Relaxed structures from a DFT study of interstitial H near the interface of Hf0.5Zr0.5O2/SiO2 on Si(001)

They can include metastable forms and reference structures, such as a clean host or a free molecule. Learned potentials proposed many of the starting structures, and made any amorphous part.

A periodic cell (H9Hf34O260Si244Zr32, net moment 1 μB), relaxed in HSE06:
579
Lattice="10.8885 10.8885 0 -10.8885 10.8885 0 1.0861 -0.355 38.0228" pbc="T T T"
O -2.554 8.115 0.225
O -8.026 13.611 0.162
O 2.863 13.611 0.164
O -2.557 18.999 0.219
Si -1.411 9.267 0.277
Si -6.85 14.736 0.297
Si 4.039 14.735 0.297
Si -1.416 20.154 0.271
Si 1.605 1.723 0.424
Si 2.019 7.052 0.384
Si -6.771 9.389 0.44
Si 4.117 9.39 0.442
Si 1.604 12.612 0.427
Si 2.017 17.942 0.379
Si -3.667 6.971 0.514
Si -3.674 17.859 0.506
Si -1.702 3.573 0.629
Si -3.373 12.688 0.597
Si 7.515 12.684 0.588
Si -1.701 14.463 0.633
Si 0.256 8.146 1.558
Si -8.05 10.941 1.633
Si 2.837 10.942 1.635
Si 0.254 19.036 1.554
Si 3.035 5.458 1.728
Si -2.396 10.903 1.728
Si 8.49 10.902 1.724
Si -5.21 13.671 1.675
Si 5.68 13.668 1.671
Si 3.033 16.348 1.724
Si -2.565 5.384 1.818
Si -5.242 8.19 1.758
Si 5.645 8.19 1.757
Si -2.569 16.274 1.815
Si 0.111 2.758 1.861
Si 0.112 13.648 1.865
Si -1.089 6.794 3.009
Si -9.353 9.533 3.007
Si 1.537 9.533 3.01
Si -6.61 12.267 2.991
Si 4.279 12.267 2.99
Si -1.092 17.684 3.006
Si 1.567 4.156 3.076
Si -6.54 6.799 3.133
Si 4.35 6.799 3.135
Si -3.846 9.57 3.058
Si 7.042 9.57 3.056
Si 1.568 15.046 3.076
Si -1.097 1.291 3.199
Si -3.957 4.107 3.169
Si -1.096 12.181 3.202
Si -3.957 14.998 3.17
Si -2.532 2.706 4.444
Si 0.222 5.486 4.45
Si -7.969 8.189 4.392
Si -2.475 8.164 4.38
Si 2.92 8.189 4.394
Si -5.251 10.915 4.393
Si 5.638 10.915 4.392
Si -7.954 13.628 4.387
Si -2.533 13.596 4.445
Si 2.936 13.629 4.387
Si 0.221 16.377 4.448
Si -2.475 19.053 4.379
Si -5.24 5.467 4.545
Si -10.625 10.835 4.503
Si 0.264 10.835 4.505
Si -5.239 16.356 4.547
Si -1.15 4.091 5.779
Si 4.257 4.082 5.811
Si -3.825 6.835 5.81
Si 1.576 6.844 5.788
Si -6.597 9.543 5.767
Si -1.145 9.497 5.804
Si 4.292 9.543 5.768
Si -9.277 12.26 5.794
Si -3.9 12.252 5.787
Si 1.613 12.26 5.795
Si 6.988 12.251 5.787
Si -1.15 14.98 5.779
Si 4.258 14.97 5.811
Si -3.824 17.725 5.811
Si 1.575 17.733 5.787
Si -1.145 20.386 5.803
Si 0.218 2.728 7.138
Si 2.916 5.472 7.144
Si -5.221 8.191 7.143
Si 5.668 8.192 7.144
Si -2.52 10.886 7.12
Si 8.369 10.886 7.12
Si -5.246 13.618 7.147
Si 0.219 13.617 7.138
Si 5.643 13.618 7.146
Si 2.915 16.361 7.143
Si -2.491 5.448 7.17
Si 0.213 8.158 7.172
Si -7.931 10.906 7.166
Si 2.958 10.907 7.166
Si -2.49 16.338 7.171
Si 0.213 19.047 7.172
Si -1.168 1.362 8.481
Si -3.884 4.083 8.503
Si 1.565 4.115 8.496
Si -6.589 6.811 8.496
Si -1.14 6.807 8.542
Si 4.3 6.811 8.496
Si -9.312 9.53 8.504
Si -3.857 9.548 8.508
Si 1.576 9.53 8.504
Si 7.032 9.548 8.508
Si -6.57 12.268 8.53
Si -1.167 12.251 8.48
Si 4.319 12.268 8.53
Si -3.884 14.972 8.503
Si 1.565 15.004 8.496
Si -1.139 17.696 8.543
Si 2.957 2.785 9.844
Si 0.173 10.87 9.833
Si 11.061 10.869 9.834
Si 2.957 13.674 9.844
Si -5.237 5.447 9.867
Si 0.214 5.442 9.892
Si 5.652 5.447 9.867
Si -7.932 8.182 9.864
Si -2.518 8.178 9.884
Si 2.957 8.182 9.864
Si 8.371 8.178 9.885
Si -5.19 10.913 9.876
Si 5.699 10.914 9.876
Si -2.536 13.597 9.86
Si 8.353 13.597 9.86
Si 0.214 16.331 9.892
Si 1.565 1.38 11.078
Si 1.564 12.269 11.078
Si -1.2 4.086 11.202
Si -3.898 6.818 11.224
Si 1.589 6.822 11.222
Si 6.991 6.817 11.225
Si -6.529 9.535 11.203
Si 4.359 9.535 11.203
Si -1.2 14.974 11.202
Si 1.589 17.711 11.223
Si 4.319 4.107 11.276
Si -1.179 9.54 11.269
Si 9.71 9.54 11.27
Si -3.858 12.249 11.293
Si 7.031 12.249 11.293
Si 4.319 14.996 11.277
Si 0.176 2.655 12.438
Si -7.918 10.974 12.406
Si 2.971 10.975 12.406
Si 0.176 13.543 12.439
Si -2.549 5.465 12.578
Si 2.968 5.519 12.611
Si -5.204 8.182 12.638
Si 0.223 8.175 12.582
Si 5.685 8.182 12.638
Si -2.549 16.352 12.579
Si 2.968 16.408 12.612
Si 0.223 19.063 12.583
Si -2.554 10.851 12.703
Si 8.334 10.852 12.703
Si -5.208 13.621 12.664
Si 5.68 13.621 12.664
Si 1.533 4.046 13.71
Si -9.218 9.607 13.748
Si 1.67 9.607 13.748
Si 1.533 14.934 13.711
Si -1.157 6.819 13.932
Si -6.608 12.205 13.931
Si -1.101 12.213 13.934
Si 4.28 12.206 13.932
Si 9.787 12.214 13.933
Si -1.157 17.707 13.933
Si -3.875 15.014 14.032
Si 7.014 15.015 14.031
Si -6.634 6.926 14.055
Si 4.255 6.926 14.054
Si -3.881 9.481 14.155
Si 7.007 9.481 14.155
Si 2.623 2.522 15.071
Si 0.046 5.182 15.068
Si 2.624 13.411 15.072
Si 0.045 16.07 15.069
Si 0.565 0.188 15.166
Si -2.163 2.971 15.194
Si -7.607 8.783 15.223
Si 3.282 8.782 15.222
Si -5.788 10.406 15.233
Si 5.101 10.406 15.233
Si 0.565 11.076 15.166
Si -2.164 13.858 15.196
Si -5.033 5.773 15.323
Si 5.855 5.772 15.322
Si -2.644 7.849 15.471
Si 8.244 7.848 15.471
O 1.565 1.399 15.602
O 1.565 12.287 15.602
O -1.047 4.087 15.668
O -1.047 14.974 15.67
O -3.822 6.768 15.773
O 7.066 6.768 15.773
H 0.83 5.807 16.154
H 0.83 16.694 16.155
O 3.046 3.33 16.414
O 3.046 14.218 16.416
O -2.717 13.094 16.53
O 8.171 13.096 16.528
O 0.326 10.258 16.569
H -5.507 10.834 16.633
H 5.381 10.833 16.633
O 0.326 21.147 16.569
O 5.122 5.413 16.731
O 2.503 8.667 16.693
O 5.123 16.3 16.732
O 2.502 19.556 16.694
O -1.973 8.109 16.956
O -1.974 18.997 16.957
Si 1.298 9.376 17.542
Si 1.297 20.265 17.543
O -4.414 14.454 17.915
O 6.473 14.451 17.916
Si 2.581 3.396 17.961
O -0.848 5.941 18
Si -3.029 13.626 18.026
Si 7.86 13.625 18.023
Si 2.582 14.285 17.963
O -0.848 16.829 18
O 1.065 4.005 18.083
Si 5.31 4.66 18.138
O 1.066 14.894 18.085
Si 5.311 15.548 18.139
Si -1.094 7.529 18.202
O 0.345 8.265 18.225
Si -1.094 18.417 18.202
O 0.344 19.154 18.226
O -1.668 3.504 18.5
O -1.668 14.393 18.502
O 3.821 4.218 18.635
Si -0.389 4.52 18.648
O -8.24 12.807 18.583
O 2.649 12.808 18.587
O 3.822 15.108 18.636
Si -0.389 15.409 18.649
O -8.914 10.276 18.704
O 1.977 10.276 18.702
O -3.427 12.424 19.002
O 7.465 12.418 18.995
O -4.957 5.584 19.315
O 5.926 5.584 19.316
Si -8.831 11.663 19.538
Si 2.058 11.661 19.54
O -1.863 7.772 19.636
O -1.865 18.658 19.637
O 0.55 1.262 19.913
O 0.551 12.147 19.916
O -4.248 10.114 20.003
O 6.642 10.112 20.002
O -0.172 4.759 20.223
O -0.174 15.648 20.223
Si -3.371 11.464 20.287
Si 7.518 11.464 20.284
O -1.78 11.156 20.477
O 9.109 11.16 20.48
Si -4.519 5.224 20.833
Si -4.524 16.112 20.834
O -7.963 11.507 20.885
O 2.927 11.502 20.886
Si -0.512 1.042 21.083
O -3.072 4.582 21.114
Si -0.513 11.926 21.084
O -3.076 15.474 21.115
Si -1.686 8.018 21.234
Si -1.689 18.905 21.235
Hf -4.896 8.827 21.329
Hf 5.989 8.828 21.328
O -4.532 6.699 21.525
O 6.348 6.698 21.527
O -5.613 15.078 21.478
O 5.275 15.081 21.473
O -0.509 8.969 21.608
O -0.518 19.862 21.61
O 3.255 5.788 21.719
O -3.825 12.125 21.679
O 7.059 12.128 21.672
O 3.25 16.678 21.709
Zr -1.168 4.494 21.839
Zr -1.173 15.377 21.838
O -0.861 2.431 21.914
O -6.744 8.265 21.921
O 4.145 8.264 21.941
O -0.864 13.316 21.912
O -3.029 8.597 22.044
O 7.853 8.594 22.043
O -1.562 6.616 22.093
O -1.562 17.504 22.096
O 2.85 3.178 22.209
Si 3.888 4.396 22.243
O 1.554 7.715 22.2
O 2.851 14.065 22.203
Si 3.885 15.287 22.234
O 1.553 18.61 22.186
O 0.138 0.303 22.373
Si 3.019 7.212 22.427
O 0.133 11.186 22.376
Si 3.018 18.106 22.412
O -5.459 10.276 22.626
O 5.422 10.281 22.62
Hf -7.759 11.961 22.797
Hf 3.13 11.958 22.798
O 0.389 4.812 23.189
Zr 0.69 9.249 23.16
O 0.387 15.697 23.181
Zr 0.69 20.141 23.153
O -8.302 9.997 23.308
O 2.584 9.996 23.313
Zr -3.306 6.664 23.364
Zr -3.311 17.548 23.363
Hf -4.309 11.764 23.575
Hf 6.576 11.767 23.567
O -6.01 12.831 23.608
O 4.878 12.835 23.609
O 1.583 1.848 23.76
O 1.582 12.735 23.755
O 3.839 4.619 23.899
O -4.427 5.043 23.859
O 3.836 15.513 23.889
O -4.428 15.93 23.872
Hf -0.458 1.577 23.979
O -2.039 4.902 23.973
Hf -0.459 12.46 23.979
O -2.484 12.891 24.042
O 8.403 12.895 24.036
O -2.041 15.785 23.97
O 3.341 7.227 24.096
O -5.015 7.636 24.093
O 5.873 7.631 24.101
O 3.339 18.123 24.082
Hf 1.842 3.853 24.224
Zr -6.455 9.225 24.171
Zr 4.436 9.223 24.171
Hf 1.842 14.741 24.216
O 0.577 7.851 24.72
O 0.572 18.742 24.708
Zr -0.469 6.046 24.787
O -2.167 7.47 24.832
O -0.263 10.66 24.795
O 10.625 10.664 24.792
Zr -0.472 16.934 24.775
O -2.174 18.354 24.83
O 6.234 10.184 24.94
Hf 5.034 5.946 25.043
O -4.661 10.184 24.954
Hf 5.033 16.837 25.029
O -7.188 11.233 25.127
O 3.704 11.233 25.127
Zr -3.387 14.528 25.072
Zr 7.501 14.532 25.061
O 0.108 3.088 25.308
O 0.108 13.974 25.304
O 1.379 5.501 25.503
O 1.374 16.39 25.489
O -4.323 12.601 25.567
O 6.566 12.598 25.565
Zr -6.357 13.101 25.768
Zr 4.531 13.1 25.772
O 2.7 3.032 25.948
O 2.7 13.92 25.941
O -5.309 14.932 25.985
O 5.579 14.933 25.972
Hf 2.145 7.337 26.069
O -7.195 8.787 26.078
O 3.696 8.788 26.08
Hf 2.138 18.228 26.053
O -4.184 6.281 26.359
O 6.698 6.289 26.38
O 3.737 16.942 26.542
O 3.754 6.061 26.57
O -2.273 9.771 26.588
O 8.621 9.77 26.582
O -1.111 6.013 26.663
O -1.104 16.906 26.655
Hf -2.593 7.597 26.84
Hf 8.3 7.596 26.838
Hf -0.361 10.457 26.842
Hf 10.53 10.463 26.838
Zr -4.076 10.641 26.829
Zr 6.825 10.653 26.811
O 1.462 0.797 26.925
O 1.264 9.137 26.936
O 1.461 11.682 26.925
O 1.263 20.028 26.929
O -2.906 3.76 26.962
Zr -7.87 10.485 26.972
Zr 3.019 10.484 26.973
O -2.906 14.654 26.97
O -0.949 1.488 27.123
O -0.949 12.374 27.123
Hf 0.926 2.736 27.214
Hf 0.921 13.618 27.204
O -6.182 11.796 27.398
O 4.709 11.79 27.399
O -4.358 8.802 27.639
O 6.524 8.82 27.627
Zr 6.493 15.815 27.926
Zr -4.392 15.83 27.951
O 1.897 6.894 28.112
O -0.933 7.929 28.105
O 1.876 17.773 28.094
O -0.933 18.821 28.104
O -3.618 12.047 28.232
O 7.272 12.046 28.232
O -0.505 3.94 28.267
O -0.502 14.825 28.262
O 2.245 3.779 28.393
O 2.24 14.656 28.384
Hf -2.017 13.411 28.457
Hf 8.872 13.412 28.457
O -5.977 14.565 28.517
O 4.913 14.552 28.498
Zr 3.33 16.372 28.532
Zr 3.351 5.49 28.562
O -2.884 6.191 28.606
O -2.865 17.074 28.604
Hf -0.947 5.88 28.825
O -5.711 6.422 28.826
Hf -0.932 16.768 28.815
O 5.203 6.418 28.914
O -0.276 10.343 28.933
O 10.611 10.345 28.93
O -8.133 9.718 28.953
O 2.769 9.716 28.953
Zr 0.813 19.417 29.05
Zr 0.814 8.526 29.054
Zr -5.281 12.793 29.264
Zr 5.607 12.785 29.266
O 0.915 1.88 29.438
O 0.913 12.767 29.446
Hf -5.083 8.322 29.489
Hf 5.778 8.346 29.463
O -3.593 14.367 29.48
O 7.295 14.369 29.48
O -5.482 10.454 29.685
O 5.405 10.475 29.704
O -7.144 12.398 29.964
O 3.739 12.4 29.964
O 0.173 6.946 30.194
O 0.179 17.834 30.191
Hf 2.36 2.969 30.28
O -1.641 12.768 30.341
O 9.251 12.769 30.341
Hf 2.36 13.859 30.277
O 2.904 5.102 30.448
O 2.915 15.992 30.433
O 7.381 8.224 30.463
O -3.449 8.308 30.459
Hf -7.269 10.366 30.582
Hf 3.611 10.371 30.593
Zr -0.005 11.386 30.658
Zr 10.885 11.385 30.657
O -1.337 4.667 30.831
H -5.012 6.284 30.752
O -1.336 15.553 30.83
O -6.459 8.49 30.978
O 4.427 8.49 30.977
O 0.898 9.369 30.968
O 0.887 20.258 30.966
O -5.035 13.398 31.331
O 5.849 13.408 31.331
Zr -2.965 14.148 31.486
Zr 7.926 14.14 31.488
O 1.971 0.864 31.676
O 1.065 3.696 31.73
O 1.974 11.749 31.681
O 1.067 14.591 31.728
Si -0.298 4.508 32.046
Si 7.723 8.427 32.025
Si -3.144 8.454 32.035
Si -0.299 15.398 32.046
O 3.513 3.385 32.143
O 3.512 14.28 32.143
O -3.778 4.94 32.217
Hf 0.292 7.873 32.231
O -3.799 15.843 32.176
Hf 0.28 18.762 32.224
O 2.416 7.221 32.342
O -1.691 7.881 32.298
O 2.416 18.112 32.336
O -1.706 18.756 32.28
O -3.401 9.991 32.434
O 7.481 9.973 32.402
O -0.99 11.032 32.381
O 9.889 11.018 32.372
Zr 2.522 16.084 32.545
Zr 2.526 5.191 32.553
Si -6.052 13.495 32.603
Si 4.834 13.5 32.603
O 0.356 5.823 32.7
O -3.062 12.629 32.734
O 7.817 12.611 32.72
O 0.355 16.715 32.696
O -7.662 9.853 32.766
O 3.229 9.852 32.775
O -4.34 7.629 32.854
O 6.525 7.616 32.856
O 4.757 5.973 33.048
Hf -6.815 7.972 33.041
Hf 4.078 7.968 33.038
Si -2.457 11.172 33.035
Si 8.42 11.153 33.02
O -6.618 12.017 32.981
O 4.268 12.021 32.98
Si -8.128 11.375 33.067
Si 2.76 11.374 33.074
O 4.771 16.876 33.074
O -1.088 3.601 33.169
Si -4.472 5.983 33.206
Si 6.401 5.966 33.195
O -1.086 14.496 33.174
O -5.454 14.212 33.94
O 5.432 14.211 33.942
O 0.324 8.723 34.025
O 0.307 19.611 34.018
O 1.94 0.791 34.389
O 1.938 11.682 34.394
O 2.456 5.241 34.508
O 2.453 16.136 34.499
O -3.674 5.88 34.62
O 8.268 10.974 34.64
O -3.678 16.746 34.605
O -2.598 10.991 34.655
Si -0.879 3.447 34.826
Si -0.878 14.344 34.831
O 3.44 7.65 34.901
O 3.422 18.55 34.9
O 0.642 2.887 35.18
O 0.642 13.781 35.183
O 8.816 13.404 35.347
O -1.614 18.365 35.344
O 3.499 2.538 35.428
O -1.235 4.917 35.383
O -1.596 7.473 35.354
O -2.074 13.421 35.362
O 3.497 13.429 35.431
O -1.232 15.816 35.384
Si 1.973 1.949 35.534
Si 2.473 6.492 35.533
Si -0.107 8.155 35.461
Si 1.971 12.841 35.538
Si -5.767 13.692 35.468
Si 5.121 13.691 35.469
Si 2.461 17.386 35.527
Si -0.123 19.042 35.454
Si -2.373 6.074 35.581
O -4.667 12.481 35.611
O 6.218 12.478 35.61
Si -2.384 16.961 35.574
Si 7.828 12.15 35.655
Si -3.056 12.161 35.665
O 0.969 7.01 35.832
O 0.953 17.895 35.823
O -0.063 9.233 36.706
O -5.446 14.692 36.717
O 5.444 14.691 36.718
O -0.073 20.119 36.699
O 1.891 1.252 36.995
O 2.902 5.92 36.992
O 1.889 12.144 36.998
O 2.891 16.814 36.986
O -2.993 6.004 37.079
O -3.006 16.895 37.071
O -2.726 11.706 37.167
O 8.164 11.699 37.158
H -0.142 3.642 37.32
H -5.039 9.608 37.253
H 5.849 9.609 37.255
H -0.142 14.529 37.323
O -6.77 7.905 37.989
O 4.117 7.907 37.992
